Relaxed surfaces of Cu2Cd3Ge4S12 (I-4)

Miller indices refer to the conventional cell with roughly a = 5.3 Å, c = 32.6 Å. A slab's termination, or an adsorbate's site, needn't be the most stable one. Unless it was free, the lattice is the bulk crystal's, which may come from another functional.

A (103) slab (9 Cd, 6 Cu, 12 Ge and 36 S atoms), relaxed in r2SCAN with the first 25 atoms held:
63
Lattice="5.3463 0 0 -2.6731 18.1517 0 0 0 28.3464" pbc="T T F"
S 3.732 7.987 11.525
S 1.287 14.147 11.564
Cu 0 18.017 11.986
Cd 0 6.123 12.088
Cu 2.673 12.381 12.19
S -1.342 16.232 12.652
S 4.018 4.134 12.908
S 1.381 10.611 12.931
S 4.12 0.426 13.702
S 1.614 6.813 13.909
S -1.287 12.961 13.972
Ge 2.673 16.91 14.421
Ge 2.673 4.942 14.486
Ge 0 11.127 14.552
S 1.329 3.198 14.808
S 1.342 15.095 14.961
S -1.381 9.527 15.132
Cd 2.673 1.212 15.629
Cd 0 7.492 15.742
Ge 2.673 13.428 15.685
S -1.447 17.357 16.18
S 3.732 5.625 16.321
S 1.287 11.785 16.36
Cu 0 15.655 16.782
Cd 0 3.761 16.885
S 3.479 6.548 7.741
S 1.187 0.362 7.794
S 0.892 12.925 7.863
Cd 0.163 7.678 7.985
Cu 2.792 1.671 8.219
Cu 2.571 14.142 8.27
S 4.361 2.909 8.957
S 1.645 9.222 9.051
S -1.271 15.335 9.208
Ge 0.199 1.083 9.579
Ge 2.699 7.307 9.693
Ge -0.011 13.467 9.75
S 1.29 5.611 9.985
S 1.338 17.511 10.158
S -1.446 11.884 10.349
Cd 2.719 3.461 10.807
Cd -0.009 9.929 10.938
Ge 2.631 15.854 10.904
S 1.216 1.583 11.495
Cu 2.729 10.079 17.112
S -1.351 13.875 17.43
S 3.94 1.811 17.744
S 1.483 8.196 17.679
S 1.48 16.302 18.41
S -0.99 10.603 18.648
S 1.63 4.469 18.698
Ge 2.667 14.623 19.183
Ge 2.618 2.547 19.444
Ge 0.155 8.585 19.392
Ge 2.422 10.952 19.577
S 1.383 12.833 19.819
Cd -0.38 17.085 19.904
S 1.157 1.03 20.001
Cd -0.257 4.847 20.237
S 4.178 7.196 20.276
S -1.375 14.985 20.84
S 1.47 9.561 20.951
S 3.685 3.165 21.249

A (100) slab (12 Cd, 8 Cu, 16 Ge and 48 S atoms), relaxed in r2SCAN with the first 30 atoms held:
84
Lattice="5.3463 0 0 0 32.5684 0 0 0 25.0615" pbc="T T F"
Ge 0 2.565 11.194
Cd 2.673 5.301 11.194
Cd 0 8.142 11.194
Ge 0 13.719 11.194
Ge 2.673 16.284 11.194
Cu 0 18.767 11.194
Ge 0 24.426 11.194
Cd 2.673 27.268 11.194
Cu 0 30.086 11.194
S 4.002 23.004 12.253
S 3.965 12.54 12.421
S 4.015 1.176 12.481
S 1.614 9.565 12.523
S 1.287 15.108 12.525
S 1.447 20.028 12.486
S 1.059 25.849 12.539
S 1.386 31.393 12.536
S 1.226 3.744 12.575
S 4.004 17.46 12.58
S 4.054 28.825 12.641
S 4.018 6.72 12.808
Ge 0 0 13.867
Cu 2.673 2.483 13.867
Ge 2.673 8.142 13.867
Cd 0 10.984 13.867
Cu 2.673 13.801 13.867
Ge 2.673 18.849 13.867
Cd 0 21.585 13.867
Cd 2.673 24.426 13.867
Ge 2.673 30.004 13.867
S 3.604 7.731 6.716
S 2.244 27.063 6.79
S 4.071 19.514 7.196
S 1.614 31.232 7.158
S 3.805 28.287 7.341
S 0.679 1.981 7.391
Cd 0.064 9.05 7.778
Ge 0.477 0.066 8.457
Ge 2.459 8.371 8.47
Cd 2.129 25.329 8.524
Ge 2.759 29.895 8.529
Cd 0.334 20.889 8.756
Cu 2.332 2.473 8.851
Ge 2.727 19.536 8.907
S 1.351 6.669 9.555
Cu 2.624 13.653 9.563
S 4.158 31.415 9.638
S 4.054 3.653 9.732
S 3.819 9.649 9.728
S 0.912 12.431 9.701
S 1.276 23.274 9.715
S 1.507 17.595 9.767
S 4.336 25.892 9.843
S 1.304 28.852 9.828
S 4.109 15.162 9.858
S 1.465 1.001 10.345
S 3.962 20.385 10.541
S 4.057 4.101 14.521
S 1.208 17.286 14.717
S 3.683 9.607 15.219
S 1.369 12.568 15.234
S 3.91 31.446 15.203
S 1.166 1.311 15.294
S 1.397 6.99 15.347
S 3.965 19.937 15.329
S 4.201 25.933 15.334
S 3.862 15.131 15.423
S 1.761 28.715 15.36
S 1.322 22.953 15.506
Cu 0.049 29.937 15.498
Ge 5.293 3.252 16.154
Cu 0.341 18.757 16.211
Cd 2.339 4.605 16.305
Cd 0.544 9.045 16.537
Ge 5.261 13.61 16.532
Ge 2.196 16.35 16.604
Ge 0.215 24.655 16.592
Cd 2.609 25.334 17.283
S 4.214 12.003 17.721
S 1.994 18.265 17.67
S 3.949 3.23 17.866
S 1.059 14.948 17.903
S 0.429 10.779 18.271
S 4.415 24.015 18.345

A (100) slab (12 Cd, 8 Cu, 16 Ge and 48 S atoms), relaxed in r2SCAN with the first 30 atoms held:
84
Lattice="5.3463 0 0 0 32.5684 0 0 0 25.0615" pbc="T T F"
Ge 0 2.565 11.194
Cd 2.673 5.301 11.194
Cd 0 8.142 11.194
Ge 0 13.719 11.194
Ge 2.673 16.284 11.194
Cu 0 18.767 11.194
Ge 0 24.426 11.194
Cd 2.673 27.268 11.194
Cu 0 30.086 11.194
S 4.002 23.004 12.253
S 3.965 12.54 12.421
S 4.015 1.176 12.481
S 1.614 9.565 12.523
S 1.287 15.108 12.525
S 1.447 20.028 12.486
S 1.059 25.849 12.539
S 1.386 31.393 12.536
S 1.226 3.744 12.575
S 4.004 17.46 12.58
S 4.054 28.825 12.641
S 4.018 6.72 12.808
Ge 0 0 13.867
Cu 2.673 2.483 13.867
Ge 2.673 8.142 13.867
Cd 0 10.984 13.867
Cu 2.673 13.801 13.867
Ge 2.673 18.849 13.867
Cd 0 21.585 13.867
Cd 2.673 24.426 13.867
Ge 2.673 30.004 13.867
S 3.576 7.882 6.69
S 2.247 27.053 6.796
S 4.073 19.509 7.195
S 1.617 31.227 7.156
S 3.806 28.278 7.343
S 0.679 1.97 7.383
Cd 0.059 9.12 7.796
Ge 0.478 0.058 8.456
Ge 2.452 8.415 8.492
Cd 2.134 25.316 8.531
Ge 2.758 29.889 8.528
Cd 0.339 20.852 8.742
Cu 2.332 2.465 8.84
Ge 2.71 19.546 8.89
S 1.371 6.686 9.549
Cu 2.625 13.648 9.567
S 4.157 31.411 9.638
S 4.052 3.648 9.732
S 3.818 9.683 9.746
S 0.913 12.425 9.705
S 1.266 23.274 9.717
S 1.502 17.581 9.775
S 4.336 25.895 9.846
S 1.303 28.85 9.826
S 4.11 15.159 9.86
S 1.463 1.001 10.341
S 3.956 20.38 10.524
S 4.063 4.095 14.537
S 1.21 17.285 14.72
S 3.683 9.611 15.216
S 1.37 12.566 15.236
S 3.909 31.443 15.202
S 1.171 1.297 15.287
S 1.407 6.989 15.345
S 3.968 19.932 15.329
S 4.202 25.967 15.315
S 3.862 15.127 15.423
S 1.76 28.71 15.357
S 1.302 22.97 15.513
Cu 0.048 29.933 15.494
Ge 5.31 3.262 16.171
Cu 0.341 18.75 16.222
Cd 2.334 4.568 16.32
Cd 0.539 9.032 16.531
Ge 5.261 13.605 16.533
Ge 2.195 16.343 16.606
Ge 0.222 24.699 16.569
Cd 2.614 25.405 17.265
S 4.214 11.994 17.719
S 1.994 18.254 17.678
S 3.946 3.225 17.867
S 1.056 14.943 17.905
S 0.426 10.769 18.266
S 4.444 24.167 18.372

A (103) slab (18 Cd, 12 Cu, 24 Ge and 72 S atoms), relaxed in r2SCAN with the first 52 atoms held:
126
Lattice="10.6925 0 0 -2.6731 18.1517 0 0 0 28.7686" pbc="T T F"
S 3.732 7.987 11.525
S 9.079 7.987 11.525
S 1.287 14.147 11.564
S 6.633 14.147 11.564
Cu 0 18.017 11.986
Cu 5.346 18.017 11.986
Cd 0 6.123 12.088
Cd 5.346 6.123 12.088
Cu 2.673 12.381 12.19
Cu 8.019 12.381 12.19
S -1.342 16.232 12.652
S 4.004 16.232 12.652
S 4.018 4.134 12.908
S 9.364 4.134 12.908
S 1.381 10.611 12.931
S 6.727 10.611 12.931
S 4.12 0.426 13.702
S 9.466 0.426 13.702
S 1.614 6.813 13.909
S 6.96 6.813 13.909
S -1.287 12.961 13.972
S 4.059 12.961 13.972
Ge 2.673 16.91 14.421
Ge 8.019 16.91 14.421
Ge 2.673 4.942 14.486
Ge 8.019 4.942 14.486
Ge 0 11.127 14.552
Ge 5.346 11.127 14.552
S 1.329 3.198 14.808
S 6.675 3.198 14.808
S 1.342 15.095 14.961
S 6.688 15.095 14.961
S -1.381 9.527 15.132
S 3.965 9.527 15.132
Cd 2.673 1.212 15.629
Cd 8.019 1.212 15.629
Cd 0 7.492 15.742
Cd 5.346 7.492 15.742
Ge 2.673 13.428 15.685
Ge 8.019 13.428 15.685
S -1.447 17.357 16.18
S 3.9 17.357 16.18
S 3.732 5.625 16.321
S 9.079 5.625 16.321
S 1.287 11.785 16.36
S 6.633 11.785 16.36
Cu 0 15.655 16.782
Cu 5.346 15.655 16.782
Cd 0 3.761 16.885
Cd 5.346 3.761 16.885
Cu 2.673 10.019 16.987
Cu 8.019 10.019 16.987
S 3.473 6.533 7.74
S 8.814 6.526 7.743
S 6.51 0.348 7.82
S 0.896 12.939 7.859
S 6.228 12.946 7.858
S 1.472 0.387 8.019
Cd 0.197 7.577 7.997
Cd 5.525 7.629 7.98
Cu 8.143 1.606 8.254
Cu 2.57 14.161 8.268
Cu 7.915 14.15 8.266
S 4.332 2.899 8.928
S 9.727 2.855 8.953
S 1.631 9.2 9.04
S 6.982 9.204 9.046
S -1.272 15.34 9.202
S 4.07 15.353 9.214
Ge 0.3 1.089 9.616
Ge 5.442 1.141 9.556
Ge 2.706 7.303 9.693
Ge 8.047 7.298 9.695
Ge -0.01 13.467 9.749
Ge 5.329 13.473 9.751
S 1.298 5.604 9.991
S 6.633 5.599 9.984
S 1.296 17.503 10.156
S 6.716 17.535 10.179
S 3.902 11.888 10.348
S -1.44 11.885 10.353
Cd 2.781 3.434 10.767
Cd 8.059 3.465 10.795
Cd 0 9.918 10.934
Cd 5.341 9.923 10.94
Ge 7.98 15.849 10.899
Ge 2.617 15.868 10.902
S 6.568 1.552 11.453
S 1.242 1.617 11.554
S 4.017 13.885 17.412
S -1.372 13.908 17.458
S 3.938 1.794 17.743
S 9.299 1.789 17.735
S 1.461 8.207 17.698
S 6.778 8.176 17.687
S 1.501 16.254 18.418
S 6.782 16.346 18.425
S -1.061 10.647 18.607
S 1.624 4.452 18.725
S 6.979 4.458 18.713
S 4.073 10.472 18.719
Ge 7.874 14.584 19.123
Ge 2.66 14.521 19.198
Ge 5.339 8.679 19.311
Ge 2.616 2.542 19.434
Ge 7.981 2.547 19.422
Ge 0.21 8.688 19.445
Ge 7.695 10.901 19.518
S 1.515 12.63 19.57
S 6.632 12.804 19.751
Cd 4.867 17.049 19.916
Cd -0.318 17.099 19.851
S 1.158 1.008 20.009
S 6.494 1.049 19.988
S 9.444 7.266 20.122
Cd 5.052 4.937 20.217
Cd -0.329 4.991 20.191
S 4.123 7.21 20.289
Cu -0.066 13.682 20.507
Ge 2.988 11.085 20.774
S 6.736 9.559 20.906
S 3.925 14.961 20.879
S -1.6 15.097 20.915
S 3.782 3.098 21.199
S 9.143 3.124 21.183
S 1.262 9.586 21.153

A (101) slab (6 Cd, 4 Cu, 8 Ge and 24 S atoms), relaxed in r2SCAN with the first 20 atoms held:
42
Lattice="5.3463 0 0 -2.6731 16.5021 0 0 0 27.3027" pbc="T T F"
S 1.287 14.26 11.353
Ge 2.673 7.169 11.549
S 1.331 0.07 11.788
Cd 0 9.973 12.009
S 4.12 2.619 12.112
S 1.329 5.593 12.364
Cu 2.673 12.753 12.466
S 3.732 8.354 13.106
Ge 0 1.232 13.283
Cd 2.673 3.932 13.726
S 1.381 11.274 13.689
S -1.287 13.825 14.002
Cd 0 6.736 14.187
S 1.342 16.155 14.328
S 1.226 2.172 14.837
Ge 0 12.239 15.09
S 4.018 5.07 15.549
Ge 2.673 14.77 15.506
S 1.614 7.924 15.728
Cu 2.673 0.718 15.908
S 0.887 11.967 8.207
Cu 2.571 13.241 8.249
S -1.285 14.685 8.755
S 4.108 0.601 9.005
Cd 0.107 7.117 9.73
Ge -0.006 13.083 9.834
S 3.495 5.867 9.924
Ge 2.577 15.731 10.157
S 1.651 8.812 10.366
Cu 3.004 1.122 10.859
S -1.421 11.728 10.887
S -1.261 11.093 16.406
S 1.277 13.461 16.59
Ge 2.69 6.341 16.958
Cd -0.284 8.929 17.009
S -1.309 15.704 17.113
S 4.078 1.891 17.236
S 1.219 5.073 17.992
Ge 0.226 0.737 18.238
S 3.822 7.414 18.47
Cd 2.434 3.156 18.654
S 1.213 1.341 19.998

A (116) slab (12 Cd, 8 Cu, 16 Ge and 48 S atoms), relaxed in r2SCAN with the first 29 atoms held:
84
Lattice="7.5607 0 0 0 19.8443 0 0 0 26.8727" pbc="T T F"
Ge 5.671 1.024 11.185
Cd 3.78 4.35 11.198
Cd 1.89 7.762 11.271
Ge 5.671 7.762 11.271
Cd 3.78 11.174 11.344
Ge 3.78 17.684 11.271
Ge 5.671 14.499 11.356
Cu 1.89 14.566 11.403
S 1.999 0.885 13.448
S 5.561 0.938 13.372
S 0.191 4.549 13.394
S 5.469 7.958 13.478
S 0.039 17.586 13.468
S 3.741 17.551 13.519
S 3.59 4.319 13.725
S 0.046 11.433 13.695
S 1.921 14.536 13.733
S 5.639 14.581 13.669
S 2.092 7.74 13.791
S 3.734 11.308 13.874
Cu 5.671 18.641 14.241
Cd 0 2.189 14.3
Ge 1.89 18.708 14.288
Ge 1.89 5.601 14.373
Cd 5.671 5.601 14.373
Cd 0 9.013 14.446
Ge 0 15.523 14.373
Ge 1.89 12.338 14.458
Cu 5.671 12.406 14.505
S 3.215 8.763 7.147
S 3.398 2.003 7.154
S 1.926 5.088 7.177
S 7.491 9.041 7.159
S 1.963 12.107 7.211
S 7.54 2.025 7.366
S 3.76 15.975 7.365
S 5.675 19.176 7.472
S 0.039 15.989 7.556
S 2.015 18.987 7.591
Cu 5.356 1.817 8.066
Cd 0.566 6.836 8.13
Ge 1.749 10.112 8.063
Ge 1.87 3.18 8.217
Cd 5.266 9.362 8.231
Ge 1.983 16.851 8.213
Cu 5.57 16.987 8.196
Ge 0.062 19.803 8.221
Cd 0.579 13.686 8.39
S 5.647 2.944 10.168
S 3.978 6.72 10.271
S 1.681 10.144 10.325
S 1.691 3.165 10.419
S 3.8 19.761 10.422
S 7.55 19.724 10.504
S 7.369 6.492 10.573
S 5.842 9.88 10.62
S 3.833 13.596 10.567
S 1.89 16.741 10.56
S 5.706 16.701 10.655
S 7.511 13.434 10.794
Cu 1.894 1.012 11.156
S 3.959 2.371 16.033
S 3.833 15.357 16.424
S 1.819 18.712 16.491
S 1.727 5.765 16.596
S 1.882 12.501 16.65
S 7.55 15.374 16.588
S 6.005 18.527 16.625
Cd 4.007 0.045 16.73
Cu 1.962 16.498 16.689
S 5.9 5.559 16.902
S 5.751 12.527 16.928
Cu 1.543 10.356 17.008
S 7.33 2.314 17.061
Cd 3.877 6.926 17.108
S 7.236 9.122 17.05
Ge 5.456 10.418 17.062
Ge 5.599 16.45 17.283
Ge 5.361 3.407 17.45
S 3.573 9.376 17.515
Cd 2.092 3.365 17.607
Ge 4.021 13.918 18.304
S 4.11 3.504 19.248
S 5.508 15.648 19.293

A (107) slab (9 Cd, 6 Cu, 12 Ge and 36 S atoms), relaxed in r2SCAN with the first 21 atoms held:
63
Lattice="5.3463 0 0 -2.6731 24.8054 0 0 0 24.3417" pbc="T T F"
S -1.292 15.815 10.7
Cu 0 17.734 10.701
S -1.386 19.604 10.806
Ge 0 21.38 10.819
S -1.331 23.198 10.796
Ge 2.673 0.275 10.999
S 1.447 2.091 10.982
S 1.344 5.818 11.683
Cd 2.673 7.969 11.697
S 1.059 9.906 11.897
Cd 2.673 11.851 12.085
S 1.292 13.965 12.31
Ge 2.673 15.664 12.394
S 1.386 17.58 12.568
S 1.331 21.107 12.616
Cu 2.673 23.01 12.692
S 3.9 0.007 12.795
Cd 0 2.071 13.063
S 4.002 4.22 13.074
Ge 0 5.953 13.452
S 4.287 7.901 13.642
S -0.773 23.579 6.432
S -1.64 20.124 7.034
S 1.83 14.139 7.124
Ge 2.97 0.484 7.173
S 1.412 2.285 7.315
S 1.635 5.97 7.536
Cu -0.312 21.798 7.561
Ge 2.419 4.1 8.074
S 1.204 9.962 8.086
Cd 2.39 12.13 8.285
Cd 2.483 15.717 8.743
S 1.277 17.977 8.801
Ge 2.675 19.659 8.849
S 1.366 21.595 9.087
S 4.059 0.208 9.176
Cu 0.027 2.069 9.178
S 4.117 3.954 9.353
Cd 0.015 6.27 9.481
S 3.955 8.293 9.564
Ge 0.014 10.046 9.872
S -1.09 11.978 10.088
S 4.051 11.685 14.246
S -1.362 19.15 14.237
Cu 0.025 13.688 14.253
S -1.397 15.556 14.329
Ge 0.069 17.279 14.41
Ge -0.093 20.991 14.443
S -1.171 22.936 14.433
S 1.317 1.695 15.242
Cd 2.678 3.975 15.249
Cd 2.384 8.118 15.239
S 1.08 5.918 15.419
Ge 2.328 11.84 15.566
Cu 2.293 19.013 15.645
S 1.378 13.631 16.104
Cd 2.344 23.006 16.068
S 1.169 17.197 16.229
S 1.125 20.852 16.282
S 1.568 10.026 16.468
Ge 5.029 1.838 16.682
S 4.163 3.657 17.299
S 4.291 0.043 17.526

A (105) slab (9 Cd, 6 Cu, 12 Ge and 36 S atoms), relaxed in r2SCAN with the first 23 atoms held:
63
Lattice="5.3463 0 0 -2.6731 21.0669 0 0 0 26.653" pbc="T T F"
S 1.059 17.432 11.198
Cd 2.673 15.489 11.323
S 1.447 9.574 11.597
S 1.344 13.366 11.668
Ge 2.673 7.786 11.917
S 1.342 5.896 12.03
Ge 2.673 4.108 12.356
S 1.287 2.354 12.639
Cu 2.673 0.492 12.847
S -1.292 19.667 13.165
S -1.344 12.022 13.305
S -1.059 15.746 13.252
Ge 0 13.793 13.389
S 3.9 7.821 13.732
Cd 0 9.901 13.652
Cu 0 6.027 13.931
S 4.004 4.137 14.173
S 4.059 0.651 14.713
Ge 2.673 19.8 14.861
S 1.292 18.111 15.061
Cd 2.673 15.99 15.192
S 1.059 14.04 15.331
Cd 2.673 12.097 15.455
S 0.821 16.971 7.2
S 1.598 12.879 7.618
S 1.817 5.588 7.683
Cd 2.736 18.195 7.724
S 1.384 9.178 7.917
Ge 2.986 7.363 8.071
Ge 2.368 11.075 8.405
S 1.057 2.199 8.839
Cu 2.334 3.998 9.055
S -1.422 15.512 9.121
S -1.028 19.258 9.13
Ge 0.004 17.234 9.265
Cd -0.05 13.375 9.514
S -1.283 11.125 9.699
Cu 0.035 9.263 9.827
S 4.049 7.434 10.106
S 4.026 4.048 10.588
Ge -0.001 2.138 10.695
S 3.888 0.478 10.878
Cd 2.612 19.509 11.154
S 1.48 6.26 15.66
S 1.238 10.022 15.856
Ge 2.596 4.393 16.015
S 1.332 2.513 16.104
Ge 2.728 0.703 16.574
S -1.385 20.03 16.77
Cu 0.053 18.173 17.053
Cd -0.364 6.819 17.234
S -1.257 16.23 17.297
S -1.078 12.442 17.385
Cu 4.962 2.606 17.509
Ge -0.061 10.431 17.699
S 3.882 4.569 17.781
S 3.856 8.789 17.958
S 3.857 0.904 18.373
Ge 2.373 16.558 18.619
S 1.446 18.453 18.818
Cd 2.348 12.707 18.975
S 1.106 10.677 19.523
S 1.624 14.943 19.775
